Relaxed structures: P213 CoSi(100) on Pnma Cr3C2(001)

4 cells of CoSi(100) on 5 of Cr3C2(001), with [011] along [1-10]; the film is strained by +0.8% and −1.9% in the plane and +0.6% along its normal. The learned potential PET-MAD placed the film on the substrate, for up to three pairs of terminations. DFT then relaxed up to 6 Å on each side of the interface, with the rest of the substrate held and the rest of the film rigid, and the same atoms of each slab alone.

The interface (40 C, 48 Co, 60 Cr and 48 Si atoms), relaxed in r2SCAN+rVV10:
196
Lattice="2.7898 5.4321 0 -11.1592 5.4321 0 0 0 38.4" pbc="T T F"
C -6.281 3.154 7.558
C -3.492 3.154 7.558
C -0.702 3.154 7.558
C -9.071 8.586 7.558
C -6.281 8.586 7.558
Cr -2.096 1.8 7.718
Cr 0.694 1.8 7.718
Cr -7.676 7.232 7.718
Cr -4.886 7.232 7.718
Cr -2.096 7.232 7.718
Cr -7.675 4.395 8.1
Cr -4.885 4.395 8.1
Cr -2.095 4.395 8.1
Cr 0.695 4.395 8.1
Cr -7.675 9.827 8.1
C -0.7 0.463 8.288
C -9.069 5.895 8.288
C -6.279 5.895 8.288
C -3.49 5.895 8.288
C -0.7 5.895 8.288
Cr -3.488 2.804 9.646
Cr -0.698 2.804 9.646
Cr -9.067 8.236 9.646
Cr -6.277 8.236 9.646
Cr -3.488 8.236 9.646
Cr -10.465 6.195 9.863
Cr -7.675 6.195 9.863
Cr -4.885 6.195 9.863
Cr -2.095 6.195 9.863
Cr 0.694 6.195 9.863
C -7.673 4.19 10.092
C -4.883 4.19 10.092
C -2.093 4.19 10.092
C 0.697 4.19 10.092
C -7.673 9.622 10.092
C -0.699 1.323 11.225
C -9.069 6.755 11.225
C -6.279 6.755 11.225
C -3.489 6.755 11.225
C -0.699 6.755 11.225
Cr -9.069 4.733 11.446
Cr -6.279 4.733 11.446
Cr -3.49 4.733 11.446
Cr -0.7 4.733 11.446
Cr 2.09 4.733 11.446
Cr -4.884 2.659 11.824
Cr -2.094 2.659 11.824
Cr 0.695 2.659 11.824
Cr -7.674 8.091 11.824
Cr -4.884 8.091 11.824
C -7.668 4.893 12.975
C -4.887 4.902 12.968
C -2.109 4.903 12.969
C 0.692 4.895 12.962
C -7.664 10.328 12.963
Cr -0.699 1.009 13.24
Cr -9.05 6.451 13.246
Cr -0.714 6.451 13.249
Cr -6.271 6.454 13.26
Cr -3.503 6.458 13.252
Cr -0.714 3.735 13.762
Cr -6.273 3.759 13.803
Cr -3.509 3.761 13.812
Cr -9.056 9.174 13.78
Cr -6.273 9.19 13.809
C -2.105 2.198 14.004
C 0.706 2.183 14.027
C -2.11 7.637 14.043
C -7.657 7.633 14.052
C -4.882 7.619 14.077
Cr -2.119 5.324 15.211
Cr -10.468 5.363 15.203
Cr 0.692 5.351 15.17
Cr -7.644 5.369 15.251
Cr -4.894 5.367 15.317
Cr -0.703 2.041 15.546
Cr -3.539 2.038 15.58
Cr -9.044 7.482 15.567
Cr -6.25 7.487 15.614
Cr -3.487 7.476 15.588
C -0.702 4.011 15.798
C -3.515 3.991 15.92
C -6.269 4.06 15.885
C -9.051 9.466 15.852
C -6.28 9.453 15.873
C -2.115 1.304 16.691
C 0.682 1.471 16.823
C -7.675 6.782 16.765
C -2.076 6.75 16.777
C -4.822 6.915 16.976
Cr -2.11 3.349 17.135
Cr 0.705 3.457 17.078
Cr -4.856 8.925 17.152
Cr -4.972 3.382 17.269
Cr -0.687 5.442 17.314
Cr -9.165 5.582 17.318
Cr 2.099 5.588 17.293
Cr -7.683 8.866 17.25
Cr -3.427 5.519 17.351
Cr -6.269 5.722 17.563
Co -4.393 7.284 18.953
Si 1.161 2.338 19.126
Co -2.995 3.418 19.2
Co 1.187 4.708 19.2
Si -0.285 6.59 19.227
Si -6.006 9.161 19.184
Si -4.593 4.981 19.293
Co -8.44 6.088 19.278
Si -0.865 3.968 19.59
Si -10.634 5.339 19.68
Si -5.096 2.567 19.831
Co -6.68 4.32 19.932
Si -6.43 6.671 19.934
Co -1.006 1.699 20.004
Co -2.44 5.765 20
Co -8.015 8.515 20.067
Co -4.24 4.181 21.349
Co -0.053 5.554 21.284
Si -4.096 6.541 21.338
Co -9.798 6.912 21.292
Co -5.597 8.267 21.295
Si -2.684 2.495 21.364
Si 1.459 3.844 21.351
Si -8.276 5.176 21.379
Si -0.696 0.854 22.123
Si -6.291 3.558 22.14
Si -2.089 4.92 22.129
Co -0.545 3.13 22.225
Co -6.134 5.83 22.203
Co -1.942 7.192 22.204
Si -7.681 7.652 22.154
Co -7.514 9.932 22.226
Si 1.121 2.3 23.539
Co -2.943 3.296 23.502
Co 1.236 4.66 23.492
Si -4.459 5.021 23.55
Co -8.519 6.013 23.498
Si -0.274 6.374 23.539
Co -4.341 7.368 23.493
Si -5.857 9.09 23.549
Co -1.035 1.649 24.407
Si -5.069 2.559 24.356
Si -0.884 3.917 24.356
Co -6.614 4.365 24.407
Si -10.648 5.275 24.356
Co -2.43 5.723 24.407
Si -6.464 6.633 24.356
Co -8.009 8.439 24.407
Si -2.701 2.467 25.742
Si 1.484 3.825 25.742
Co -4.216 4.192 25.692
Si -8.28 5.183 25.742
Co -0.031 5.55 25.692
Si -4.095 6.541 25.742
Co -9.795 6.908 25.692
Co -5.611 8.266 25.692
Si -0.693 0.855 26.548
Si -6.273 3.571 26.548
Si -2.088 4.929 26.548
Si -7.668 7.645 26.548
Co -0.546 3.126 26.593
Co -6.126 5.843 26.593
Co -1.941 7.2 26.593
Co -7.521 9.916 26.593
Si 1.125 2.307 27.933
Co -2.93 3.295 27.853
Co 1.255 4.653 27.853
Si -4.454 5.023 27.933
Co -8.509 6.011 27.853
Si -0.27 6.381 27.933
Co -4.325 7.369 27.853
Si -5.849 9.097 27.933
Co -1.029 1.635 28.735
Si -5.064 2.555 28.746
Si -0.879 3.913 28.746
Co -6.609 4.351 28.735
Si -10.643 5.271 28.746
Co -2.424 5.709 28.735
Si -6.459 6.629 28.746
Co -8.004 8.425 28.735
Co -4.18 4.21 30.021
Co 0.005 5.568 30.021
Co -9.76 6.926 30.021
Co -5.575 8.284 30.021
Si -2.681 2.469 30.265
Si 1.504 3.827 30.265
Si -8.26 5.185 30.265
Si -4.076 6.543 30.265
Co -0.578 3.094 30.831
Co -6.157 5.811 30.831
Co -1.973 7.168 30.831
Co -7.552 9.884 30.831
Si -0.643 0.794 30.901
Si -6.223 3.51 30.901
Si -2.038 4.868 30.901
Si -7.618 7.584 30.901

The strained slab of P213 CoSi(100) alone (48 Co and 48 Si atoms), relaxed in r2SCAN+rVV10:
96
Lattice="2.7898 5.4321 0 -11.1592 5.4321 0 0 0 25.6" pbc="T T F"
Si 1.162 2.417 6.944
Si -4.418 5.133 6.944
Si -0.233 6.492 6.944
Si -5.813 9.207 6.944
Co -2.939 3.349 6.99
Co 1.245 4.707 6.991
Co -8.519 6.065 6.991
Co -4.334 7.423 6.991
Si -5.018 2.62 7.556
Si -0.833 3.978 7.556
Si -10.598 5.336 7.556
Si -6.413 6.694 7.556
Co -0.957 1.704 7.792
Co -6.536 4.42 7.792
Co -2.352 5.778 7.792
Co -7.931 8.494 7.792
Si -2.669 2.51 9.089
Si 1.516 3.868 9.089
Co -4.192 4.237 9.073
Si -8.249 5.226 9.089
Co -0.007 5.595 9.073
Si -4.064 6.584 9.089
Co -9.772 6.953 9.073
Co -5.587 8.311 9.073
Si -0.661 0.878 9.898
Si -6.24 3.594 9.898
Si -2.056 4.952 9.898
Si -7.635 7.668 9.899
Co -0.507 3.158 9.96
Co -6.086 5.875 9.96
Co -1.902 7.232 9.96
Co -7.481 9.948 9.96
Co -2.907 3.32 11.248
Co 1.278 4.678 11.248
Co -8.486 6.036 11.248
Co -4.301 7.394 11.248
Si 1.161 2.329 11.296
Si -4.419 5.045 11.296
Si -0.234 6.403 11.296
Si -5.814 9.119 11.296
Si -5.028 2.586 12.108
Si -0.844 3.944 12.108
Si -10.608 5.302 12.108
Si -6.423 6.66 12.108
Co -0.995 1.676 12.159
Co -6.574 4.392 12.159
Co -2.389 5.75 12.159
Co -7.969 8.466 12.159
Co -4.176 4.219 13.443
Co 0.009 5.577 13.443
Co -9.755 6.935 13.443
Co -5.57 8.293 13.443
Si -2.66 2.494 13.493
Si 1.524 3.852 13.493
Si -8.24 5.21 13.493
Si -4.055 6.568 13.493
Si -0.653 0.882 14.299
Co -0.506 3.153 14.345
Si -6.232 3.598 14.299
Si -2.048 4.956 14.299
Co -6.086 5.869 14.345
Co -1.901 7.227 14.345
Si -7.627 7.672 14.299
Co -7.481 9.943 14.345
Co -2.89 3.322 15.604
Co 1.295 4.68 15.604
Co -8.469 6.038 15.604
Co -4.285 7.396 15.604
Si 1.166 2.334 15.684
Si -4.414 5.05 15.684
Si -0.229 6.408 15.684
Si -5.809 9.124 15.684
Co -0.989 1.662 16.487
Si -5.024 2.582 16.497
Si -0.839 3.94 16.497
Co -6.569 4.378 16.487
Si -10.603 5.298 16.497
Co -2.384 5.736 16.487
Si -6.418 6.656 16.497
Co -7.964 8.452 16.487
Co -4.14 4.237 17.772
Co 0.045 5.595 17.772
Co -9.72 6.952 17.772
Co -5.535 8.311 17.772
Si -2.64 2.496 18.017
Si 1.544 3.854 18.017
Si -8.22 5.212 18.017
Si -4.035 6.57 18.017
Co -0.538 3.121 18.583
Co -6.117 5.837 18.583
Co -1.932 7.195 18.583
Co -7.512 9.911 18.583
Si -0.603 0.821 18.652
Si -6.182 3.537 18.652
Si -1.998 4.894 18.652
Si -7.577 7.611 18.652

The interface (40 C, 48 Co, 60 Cr and 48 Si atoms), relaxed in r2SCAN+rVV10:
196
Lattice="2.7898 5.4321 0 -11.1592 5.4321 0 0 0 38.4" pbc="T T F"
Cr -10.46 5.384 7.594
Cr -7.67 5.384 7.594
Cr -4.88 5.384 7.594
Cr -2.09 5.384 7.594
Cr 0.699 5.384 7.594
Cr -3.491 1.985 7.769
Cr -0.701 1.985 7.769
Cr -9.071 7.417 7.769
Cr -6.281 7.417 7.769
Cr -3.491 7.417 7.769
C -6.275 4.061 8.019
C -3.486 4.061 8.019
C -0.696 4.061 8.019
C -9.065 9.493 8.019
C -6.275 9.493 8.019
C -2.095 1.438 9.049
C 0.695 1.438 9.049
C -7.674 6.87 9.049
C -4.884 6.87 9.049
C -2.095 6.87 9.049
Cr -4.882 3.42 9.261
Cr -2.092 3.42 9.261
Cr 0.698 3.42 9.261
Cr -7.671 8.852 9.261
Cr -4.882 8.852 9.261
Cr -9.067 5.496 9.649
Cr -6.277 5.496 9.649
Cr -3.487 5.496 9.649
Cr -0.697 5.496 9.649
Cr 2.093 5.496 9.649
C -6.276 3.276 10.828
C -3.486 3.276 10.828
C -0.697 3.276 10.828
C -9.066 8.708 10.828
C -6.276 8.708 10.828
Cr -2.092 1.73 11.095
Cr 0.698 1.73 11.095
Cr -7.672 7.162 11.095
Cr -4.882 7.162 11.095
Cr -2.092 7.162 11.095
Cr -7.672 4.431 11.634
Cr -4.882 4.431 11.634
Cr -2.093 4.431 11.634
Cr 0.697 4.431 11.634
Cr -7.672 9.864 11.634
C -0.697 0.556 11.899
C -9.066 5.989 11.899
C -6.277 5.989 11.899
C -3.487 5.989 11.899
C -0.697 5.989 11.899
Cr -3.493 2.798 13.095
Cr -0.696 2.801 13.074
Cr -9.062 8.233 13.082
Cr -6.282 8.219 13.088
Cr -3.485 8.227 13.095
Cr -10.454 6.161 13.418
Cr -7.679 6.168 13.426
Cr -4.877 6.169 13.43
Cr -2.093 6.175 13.436
Cr 0.691 6.175 13.425
C -7.675 4.139 13.639
C -4.884 4.141 13.649
C -2.091 4.145 13.643
C 0.699 4.148 13.639
C -7.671 9.577 13.634
C -0.683 1.317 14.741
C -6.29 6.748 14.748
C -9.067 6.749 14.758
C -3.489 6.751 14.775
C -0.703 6.752 14.782
Cr -9.071 4.724 14.977
Cr -6.282 4.715 14.976
Cr -3.486 4.722 15.002
Cr -0.697 4.74 14.978
Cr 2.1 4.733 14.978
Cr 0.711 2.662 15.238
Cr -2.081 2.65 15.26
Cr -4.885 2.655 15.327
Cr -7.69 8.11 15.307
Cr -4.906 8.084 15.277
C -7.671 10.375 16.434
C -4.879 4.935 16.457
C -7.692 4.952 16.464
C -2.091 4.95 16.465
C 0.725 4.954 16.461
Cr -0.631 1.058 16.777
Cr -6.297 6.449 16.755
Cr -9.087 6.507 16.798
Cr -3.543 6.483 16.838
Cr -0.707 6.457 16.864
Cr -6.331 3.696 17.21
Cr -0.616 3.697 17.17
C -2.054 2.296 17.256
Cr -3.392 3.74 17.309
Cr -9.109 9.142 17.303
Cr -6.292 9.222 17.34
C -7.659 7.706 17.441
C -4.967 7.716 17.429
C -2.115 7.735 17.502
C 0.737 2.207 17.701
Co -10.482 5.875 18.954
Co -6.26 7.325 19.042
Si -1.054 2.217 19.06
Si -6.434 5.03 19.124
Si -2.303 6.36 19.111
Co -4.923 3.228 19.217
Co -0.869 4.618 19.186
Si -7.826 9.012 19.241
Si 1.303 5.183 19.707
Co 1.102 2.906 19.779
Si -8.424 6.511 19.823
Si -2.882 3.838 19.927
Si -4.22 7.951 19.852
Co -3.027 1.535 20.02
Co -8.565 4.3 19.995
Co -4.363 5.688 19.975
Co -0.612 1.362 21.171
Co -7.601 8.146 21.249
Si -4.69 2.363 21.346
Si -0.499 3.73 21.284
Co -6.193 4.13 21.279
Si -10.268 5.098 21.278
Co -2.042 5.465 21.317
Si -6.063 6.463 21.297
Co 1.647 4.37 22.12
Si -4.08 4.837 22.122
Si 0.119 6.169 22.104
Si -9.683 7.544 22.053
Si -5.463 8.912 22.123
Co -2.52 3.018 22.183
Co -8.118 5.75 22.16
Co -3.935 7.114 22.186
Co -0.728 4.541 23.446
Co -10.511 5.912 23.429
Co -6.327 7.274 23.444
Si -0.854 2.193 23.486
Co -4.931 3.202 23.459
Si -6.446 4.927 23.508
Si -2.254 6.274 23.514
Si -7.847 8.994 23.49
Si -2.865 3.817 24.31
Si 1.32 5.175 24.31
Si -8.445 6.533 24.31
Si -4.26 7.891 24.31
Co -3.016 1.549 24.361
Co 1.169 2.907 24.361
Co -8.595 4.265 24.361
Co -4.411 5.623 24.361
Co -0.617 1.376 25.645
Co -6.197 4.092 25.645
Co -2.012 5.45 25.645
Co -7.592 8.166 25.645
Si -4.682 2.367 25.695
Si -0.497 3.725 25.695
Si -10.261 5.083 25.695
Si -6.077 6.441 25.695
Co -2.527 3.027 26.547
Co 1.657 4.385 26.547
Si -4.069 4.83 26.502
Co -8.107 5.743 26.547
Si 0.116 6.188 26.502
Co -3.922 7.101 26.547
Si -9.649 7.546 26.502
Si -5.464 8.904 26.502
Co -4.911 3.195 27.807
Co -0.726 4.553 27.807
Co -10.49 5.911 27.807
Co -6.306 7.269 27.807
Si -0.856 2.207 27.886
Si -6.435 4.923 27.886
Si -2.251 6.281 27.886
Si -7.83 8.997 27.886
Co -3.01 1.535 28.689
Co 1.174 2.893 28.689
Si -2.86 3.813 28.7
Co -8.59 4.251 28.689
Si 1.325 5.171 28.7
Co -4.405 5.609 28.689
Si -8.44 6.529 28.7
Si -4.255 7.887 28.7
Co -0.582 1.394 29.974
Co -6.161 4.11 29.974
Co -1.976 5.468 29.974
Co -7.556 8.184 29.974
Si -4.662 2.369 30.219
Si -0.477 3.728 30.219
Si -10.241 5.085 30.219
Si -6.057 6.444 30.219
Co -2.559 2.995 30.785
Co 1.626 4.353 30.785
Co -8.138 5.711 30.785
Co -3.954 7.069 30.785
Si -4.019 4.768 30.855
Si 0.166 6.126 30.855
Si -9.599 7.484 30.855
Si -5.414 8.842 30.855
